Relaxed crystal structures

Cu2Ru2O5 (P4/mmm), relaxed in r2SCAN:
{"group": "P4/mmm", "cell": {"a": 3.863, "c": 7.985}, "sites": [["Cu", "2e", 0, 0.5, 0.5], ["Ru", "2g", 0, 0, 0.2317], ["O", "1a", 0, 0, 0], ["O", "4i", 0, 0.5, 0.271]]}

Cu2Ru2O5 (C2/m), relaxed in r2SCAN:
{"group": "C2/m", "cell": {"a": 12.093, "b": 3.091, "c": 5.943, "beta": 83.3}, "sites": [["Ru", "4i", 0.1381, 0, 0.0897], ["Cu", "4i", 0.3384, 0, 0.4245], ["O", "2a", 0, 0, 0], ["O", "4i", 0.3041, 0, 0.1295], ["O", "4i", 0.3869, 0, 0.7016]]}

Cu2Ru2O5 (P1), relaxed in r2SCAN:
{"group": "P1", "cell": {"a": 4.541, "b": 3.129, "c": 55.576, "alpha": 90.77, "beta": 89.27, "gamma": 89.87}, "sites": [["Ru", "1a", 0, 0, 0], ["Ru", "1a", 0.485, 0.5092, 0.0388], ["Ru", "1a", -0.0176, 0.0198, 0.0789], ["Ru", "1a", 0.4748, 0.5293, 0.1188], ["Ru", "1a", -0.0311, 0.0389, 0.1588], ["Ru", "1a", 0.4629, 0.5485, 0.1987], ["Ru", "1a", -0.0438, 0.0579, 0.2384], ["Ru", "1a", 0.4504, 0.5674, 0.2782], ["Ru", "1a", -0.0556, 0.0769, 0.3179], ["Ru", "1a", 0.4379, 0.5864, 0.3578], ["Ru", "1a", -0.0685, 0.0959, 0.3977], ["Ru", "1a", 0.4255, 0.6055, 0.4377], ["Ru", "1a", -0.0807, 0.115, 0.4777], ["Ru", "1a", 0.413, 0.6246, 0.5177], ["Ru", "1a", -0.0946, 0.1345, 0.5577], ["Ru", "1a", 0.4061, 0.6453, 0.5979], ["O", "1a", 0.184, 0.4847, 0.9796], ["O", "1a", 0.7963, 0.5024, 0.0139], ["O", "1a", 0.3031, 0.0069, 0.0227], ["O", "1a", 0.6782, 0.0128, 0.0545], ["O", "1a", 0.176, 0.5157, 0.0629], ["O", "1a", 0.7854, 0.5239, 0.0946], ["O", "1a", 0.2837, 0.0259, 0.1029], ["O", "1a", 0.6657, 0.0328, 0.1347], ["O", "1a", 0.1647, 0.5348, 0.1429], ["O", "1a", 0.7745, 0.5431, 0.1747], ["O", "1a", 0.2727, 0.0451, 0.1829], ["O", "1a", 0.6515, 0.0519, 0.2145], ["O", "1a", 0.1504, 0.5538, 0.2227], ["O", "1a", 0.7628, 0.562, 0.2542], ["O", "1a", 0.2616, 0.064, 0.2625], ["O", "1a", 0.6393, 0.0708, 0.2939], ["O", "1a", 0.1379, 0.5728, 0.3021], ["O", "1a", 0.7502, 0.581, 0.3337], ["O", "1a", 0.2491, 0.0829, 0.3419], ["O", "1a", 0.6277, 0.0898, 0.3735], ["O", "1a", 0.1262, 0.5918, 0.3818], ["O", "1a", 0.7364, 0.6001, 0.4135], ["O", "1a", 0.2351, 0.1021, 0.4218], ["O", "1a", 0.6158, 0.1089, 0.4535], ["O", "1a", 0.1146, 0.6109, 0.4618], ["O", "1a", 0.7237, 0.6192, 0.4935], ["O", "1a", 0.2221, 0.1212, 0.5019], ["O", "1a", 0.6054, 0.1279, 0.5333], ["O", "1a", 0.1035, 0.6303, 0.5421], ["O", "1a", 0.7063, 0.6378, 0.5729], ["O", "1a", 0.2008, 0.1423, 0.5826], ["O", "1a", 0.5955, 0.149, 0.6126], ["O", "1a", 0.1293, 0.6448, 0.626], ["O", "1a", 0.7276, -0.0941, 0.6662], ["O", "1a", 0.2272, 0.435, 0.7112], ["O", "1a", 0.7198, -0.0536, 0.7559], ["O", "1a", 0.2129, 0.4572, 0.8007], ["O", "1a", 0.7063, -0.0329, 0.8454], ["O", "1a", 0.1984, 0.4759, 0.8902], ["O", "1a", 0.6943, -0.0185, 0.9351], ["Cu", "1a", 0.3864, 0.7034, 0.6515], ["Cu", "1a", 0.9025, 0.1742, 0.6364], ["Cu", "1a", 0.4893, 0.1755, 0.6893], ["Cu", "1a", 0.9821, 0.6708, 0.6881], ["Cu", "1a", 0.4716, 0.6917, 0.7336], ["Cu", "1a", 0.9722, 0.1888, 0.7333], ["Cu", "1a", 0.467, 0.2028, 0.7782], ["Cu", "1a", 0.9667, 0.7006, 0.7782], ["Cu", "1a", 0.4591, 0.7131, 0.823], ["Cu", "1a", 0.9593, 0.2109, 0.8229], ["Cu", "1a", 0.4536, 0.2225, 0.8678], ["Cu", "1a", 0.9534, 0.7196, 0.8676], ["Cu", "1a", 0.4411, 0.7306, 0.9129], ["Cu", "1a", 0.9425, 0.2226, 0.9121], ["Cu", "1a", 0.4523, 0.2518, 0.958], ["Cu", "1a", 0.9516, 0.6889, 0.9549]]}

Cu2Ru2O5 (P21), relaxed in r2SCAN:
{"group": "P2_1", "cell": {"a": 3.116, "b": 4.522, "c": 55.421, "beta": 91.5}, "sites": [["Ru", "2a", 0.7594, -0.0002, 0.02], ["Ru", "2a", 0.2782, 0.4996, 0.0602], ["Ru", "2a", 0.797, -0.0004, 0.1004], ["Ru", "2a", 0.3158, 0.4999, 0.1407], ["Ru", "2a", 0.8347, -0.0002, 0.1811], ["Ru", "2a", 0.3536, 0.5, 0.2214], ["Ru", "2a", 0.8728, -0.0015, 0.2618], ["Ru", "2a", 0.3927, 0.5058, 0.3024], ["O", "2a", 0.252, 0.1926, 0.0043], ["O", "2a", 0.2667, 0.8066, 0.0358], ["O", "2a", 0.7708, 0.3068, 0.0443], ["O", "2a", 0.7855, 0.6932, 0.076], ["O", "2a", 0.2896, 0.193, 0.0845], ["O", "2a", 0.3044, 0.8055, 0.1162], ["O", "2a", 0.8084, 0.3056, 0.1248], ["O", "2a", 0.8233, 0.6942, 0.1566], ["O", "2a", 0.3272, 0.1942, 0.1651], ["O", "2a", 0.3421, 0.8052, 0.1969], ["O", "2a", 0.8462, 0.3049, 0.2056], ["O", "2a", 0.8609, 0.6964, 0.2371], ["O", "2a", 0.3654, 0.1959, 0.2461], ["O", "2a", 0.3792, 0.7998, 0.277], ["O", "2a", 0.8858, 0.296, 0.287], ["O", "2a", 0.9002, 0.7006, 0.3169], ["O", "2a", 0.3989, 0.237, 0.3308], ["O", "2a", 0.6724, 0.8417, 0.3715], ["O", "2a", 0.2108, 0.3477, 0.4167], ["O", "2a", 0.7531, 0.8374, 0.4611], ["Cu", "2a", 0.929, 0.0082, 0.3412], ["Cu", "2a", 0.465, 0.4989, 0.3564], ["Cu", "2a", 0.9467, 0.6049, 0.3946], ["Cu", "2a", 0.4408, 0.0992, 0.3935], ["Cu", "2a", 0.4835, 0.5957, 0.439], ["Cu", "2a", 0.9844, 0.1077, 0.4405], ["Cu", "2a", 0.002, 0.5159, 0.4805], ["Cu", "2a", 0.4825, 0.087, 0.4853]]}

Cu2Ru2O5 (Pna21), relaxed in r2SCAN:
{"group": "Pna2_1", "cell": {"a": 10.401, "b": 3.025, "c": 11.964}, "sites": [["Ru", "4a", 0.2154, 0.2176, 0], ["Ru", "4a", 0.0343, 0.217, 0.3258], ["Cu", "4a", 0.9915, 0.6718, 0.1018], ["Cu", "4a", 0.2575, 0.6722, 0.224], ["O", "4a", 0.1681, 0.7159, 0.3669], ["O", "4a", 0.3165, 0.7175, 0.0649], ["O", "4a", 0.125, 0.2869, 0.162], ["O", "4a", 0.4326, 0.7859, 0.261], ["O", "4a", 0.419, 0.244, 0.4595]]}

Cu2Ru2O5 (P-1), relaxed in r2SCAN:
{"group": "P-1", "cell": {"a": 5.233, "b": 7.971, "c": 6.008, "alpha": 73.51, "beta": 100.16, "gamma": 111.43}, "sites": [["Ru", "2i", 0.4026, 0.8116, 0.0099], ["Ru", "2i", 0.7833, 0.599, 0.0012], ["Cu", "2i", 0.2912, 0.0866, 0.4786], ["Cu", "2i", 0.1007, 0.7124, 0.5004], ["O", "2i", 0.316, 0.1832, 0.1697], ["O", "2i", 0.6619, 0.9671, 0.2085], ["O", "2i", 0.086, 0.7456, 0.1882], ["O", "2i", 0.4764, 0.5762, 0.1849], ["O", "2i", 0.8847, 0.3605, 0.1786]]}

Cu2Ru2O5 (P1), relaxed in r2SCAN:
{"group": "P1", "cell": {"a": 4.562, "b": 3.122, "c": 53.85, "alpha": 90.4, "beta": 90.99, "gamma": 90.23}, "sites": [["Ru", "1a", 0, 0, 0], ["Ru", "1a", 0.4996, 0.5121, 0.0404], ["Ru", "1a", 0.0113, 0.0167, 0.0817], ["Ru", "1a", 0.5188, 0.5217, 0.1229], ["Ru", "1a", 0.0273, 0.0268, 0.1641], ["Ru", "1a", 0.5359, 0.5319, 0.2053], ["Ru", "1a", 0.0442, 0.0369, 0.2465], ["Ru", "1a", 0.5527, 0.542, 0.2877], ["Ru", "1a", 0.0611, 0.0471, 0.3289], ["Ru", "1a", 0.5695, 0.5521, 0.3701], ["Ru", "1a", 0.0779, 0.0572, 0.4113], ["Ru", "1a", 0.5864, 0.5622, 0.4525], ["Ru", "1a", 0.0952, 0.0672, 0.4937], ["Ru", "1a", 0.6031, 0.5723, 0.5349], ["Ru", "1a", 0.1117, 0.0774, 0.576], ["Ru", "1a", 0.6184, 0.568, 0.617], ["O", "1a", 0.18, 0.5091, 0.9813], ["O", "1a", 0.7912, 0.5046, 0.0141], ["O", "1a", 0.3053, 0.0096, 0.0244], ["O", "1a", 0.7012, 0.0147, 0.0565], ["O", "1a", 0.2018, 0.5153, 0.0655], ["O", "1a", 0.8203, 0.518, 0.098], ["O", "1a", 0.3216, 0.0191, 0.1066], ["O", "1a", 0.7149, 0.0244, 0.1393], ["O", "1a", 0.2167, 0.5255, 0.1477], ["O", "1a", 0.8387, 0.5281, 0.1805], ["O", "1a", 0.3404, 0.0292, 0.1889], ["O", "1a", 0.7313, 0.0345, 0.2217], ["O", "1a", 0.2329, 0.5356, 0.2301], ["O", "1a", 0.8555, 0.5382, 0.2629], ["O", "1a", 0.3572, 0.0393, 0.2713], ["O", "1a", 0.7483, 0.0447, 0.3041], ["O", "1a", 0.2499, 0.5457, 0.3125], ["O", "1a", 0.8723, 0.5484, 0.3453], ["O", "1a", 0.3739, 0.0494, 0.3537], ["O", "1a", 0.7649, 0.0548, 0.3865], ["O", "1a", 0.2666, 0.5558, 0.3949], ["O", "1a", 0.8894, 0.5585, 0.4277], ["O", "1a", 0.3911, 0.0595, 0.4361], ["O", "1a", 0.7822, 0.0649, 0.4689], ["O", "1a", 0.2839, 0.5659, 0.4773], ["O", "1a", 0.9062, 0.5685, 0.5101], ["O", "1a", 0.4078, 0.0696, 0.5185], ["O", "1a", 0.7968, 0.075, 0.5515], ["O", "1a", 0.2974, 0.5759, 0.5595], ["O", "1a", 0.9285, 0.5791, 0.5931], ["O", "1a", 0.4328, 0.0765, 0.6001], ["O", "1a", 0.7935, 0.0913, 0.6374], ["O", "1a", 0.3169, 0.6248, 0.6414], ["O", "1a", 0.8863, 0.9889, 0.6883], ["O", "1a", 0.3783, 0.4625, 0.6888], ["O", "1a", 0.9261, 0.0408, 0.7384], ["O", "1a", 0.4244, 0.5454, 0.738], ["O", "1a", 0.9763, 0.9844, 0.7886], ["O", "1a", 0.473, 0.4724, 0.7868], ["O", "1a", 0.5347, 0.5871, 0.8355], ["Cu", "1a", 0.5899, 0.8082, 0.6658], ["Cu", "1a", 1.1035, 0.2561, 0.6619], ["Cu", "1a", 0.6557, 0.2614, 0.7136], ["Cu", "1a", 1.1502, 0.7542, 0.7132], ["Cu", "1a", 0.6995, 0.7613, 0.7631], ["Cu", "1a", 1.2005, 0.2602, 0.7629], ["Cu", "1a", 0.7624, 0.2806, 0.8122], ["Cu", "1a", 1.2352, 0.7812, 0.8131], ["Cu", "1a", 0.2859, 0.2651, 0.8571], ["Cu", "1a", 0.87, -0.2059, 0.8539], ["Cu", "1a", 0.7381, 0.2935, 0.888], ["Cu", "1a", 0.2109, -0.2185, 0.8917], ["Cu", "1a", -0.2032, 0.806, 0.9224], ["Cu", "1a", 0.3589, 0.2836, 0.9249], ["Cu", "1a", 0.4803, 0.7762, 0.9605], ["Cu", "1a", 0.909, 0.3062, 0.9549]]}

Cu2Ru2O5 (Pmmn), relaxed in r2SCAN:
{"group": "Pmmn", "origin": 2, "cell": {"a": 12.369, "b": 3.06, "c": 5.976}, "sites": [["Ru", "4f", 0.11, 0.25, 0.9354], ["Cu", "4f", 0.9132, 0.25, 0.5561], ["O", "2a", 0.25, 0.25, 0.0441], ["O", "4f", 0.9444, 0.25, 0.8572], ["O", "4f", 0.8707, 0.25, 0.2667]]}

Cu2Ru2O5 (P1), relaxed in r2SCAN:
{"group": "P1", "cell": {"a": 4.592, "b": 3.128, "c": 13.988, "alpha": 93.43, "beta": 87.44, "gamma": 89.42}, "sites": [["Ru", "1a", 0, 0, 0], ["Ru", "1a", 0.4689, 0.5431, 0.1536], ["Ru", "1a", 0.9481, 0.0869, 0.312], ["Ru", "1a", 0.4324, 0.6303, 0.4709], ["O", "1a", 0.1847, 0.4694, 0.9214], ["O", "1a", 0.7869, 0.5156, 0.0541], ["O", "1a", 0.2904, 0.029, 0.0905], ["O", "1a", 0.6574, 0.0582, 0.2151], ["O", "1a", 0.1513, 0.5685, 0.2498], ["O", "1a", 0.742, 0.6043, 0.3722], ["O", "1a", 0.2329, 0.1166, 0.4106], ["O", "1a", 0.6153, 0.1449, 0.529], ["O", "1a", 0.15, 0.6577, 0.5844], ["O", "1a", 0.7281, 0.9615, 0.7456], ["Cu", "1a", 0.917, 0.1879, 0.62], ["Cu", "1a", 0.4018, 0.7522, 0.6829], ["Cu", "1a", 0.4741, 0.2382, 0.8367], ["Cu", "1a", 0.9652, 0.6586, 0.8214]]}

Cu2Ru2O5 (C2), relaxed in r2SCAN:
{"group": "C2", "cell": {"a": 19.219, "b": 3.135, "c": 6.374, "beta": 97.12}, "sites": [["Cu", "4c", 0.2049, 0, 0.0615], ["Cu", "4c", 0.2275, 0.0561, 0.6724], ["Ru", "4c", 0.0778, 0.433, 0.7796], ["Ru", "4c", 0.0876, 0.9255, 0.2887], ["O", "4c", 0.0137, 0.9323, 0.762], ["O", "4c", 0.0813, 0.4274, 0.4798], ["O", "4c", 0.0875, 0.4295, 0.0905], ["O", "4c", 0.1453, 0.9367, 0.7981], ["O", "4c", 0.1927, 0.9234, 0.3572]]}

Cu2Ru2O5 (P-1), relaxed in r2SCAN:
{"group": "P-1", "cell": {"a": 3.129, "b": 6.385, "c": 39.153, "alpha": 90.84, "beta": 88.5, "gamma": 90.02}, "sites": [["Ru", "2i", 0.9868, 0.2537, 0.0403], ["Ru", "2i", 0.4867, 0.7538, 0.0407], ["Ru", "2i", 0.9601, 0.7611, 0.1218], ["Ru", "2i", 0.4604, 0.261, 0.1214], ["Ru", "2i", 0.9348, 0.2692, 0.2021], ["Ru", "2i", 0.4333, 0.7689, 0.2031], ["Ru", "2i", 0.9034, 0.7827, 0.2839], ["Ru", "2i", 0.4102, 0.2762, 0.2829], ["O", "2i", 0.4866, 0.0581, 0.0405], ["O", "2i", 0.4869, 0.4494, 0.0405], ["O", "2i", 0.997, 0.751, 0.009], ["O", "2i", 0.9763, 0.7565, 0.0724], ["O", "2i", 0.4601, 0.5657, 0.1217], ["O", "2i", 0.4602, 0.9563, 0.1217], ["O", "2i", 0.9707, 0.2582, 0.0897], ["O", "2i", 0.9501, 0.2633, 0.153], ["O", "2i", 0.4343, 0.0733, 0.2028], ["O", "2i", 0.4346, 0.4645, 0.2024], ["O", "2i", 0.9438, 0.7663, 0.1714], ["O", "2i", 0.9223, 0.7694, 0.2349], ["O", "2i", 0.4055, 0.5846, 0.2854], ["O", "2i", 0.4049, 0.9761, 0.2828], ["O", "2i", 0.9199, 0.2784, 0.2518], ["O", "2i", 0.9018, 0.2725, 0.3163], ["O", "2i", 0.8849, 0.814, 0.3358], ["O", "2i", 0.2626, 0.7283, 0.4169], ["O", "2i", 0.704, 0.2276, 0.4043], ["O", "2i", 0.2948, 0.2504, 0.4957], ["Cu", "2i", 0.9557, 0.5169, 0.343], ["Cu", "2i", 0.8581, 0.1045, 0.3574], ["Cu", "2i", 0.4847, 0.7689, 0.3721], ["Cu", "2i", 0.9957, 0.4761, 0.4083], ["Cu", "2i", 0.9908, 0.9863, 0.4164], ["Cu", "2i", 0.4973, 0.7393, 0.4599], ["Cu", "2i", 0.5092, 0.2429, 0.4505], ["Cu", "1b", 0, 0, 0.5], ["Cu", "1g", 0, 0.5, 0.5]]}
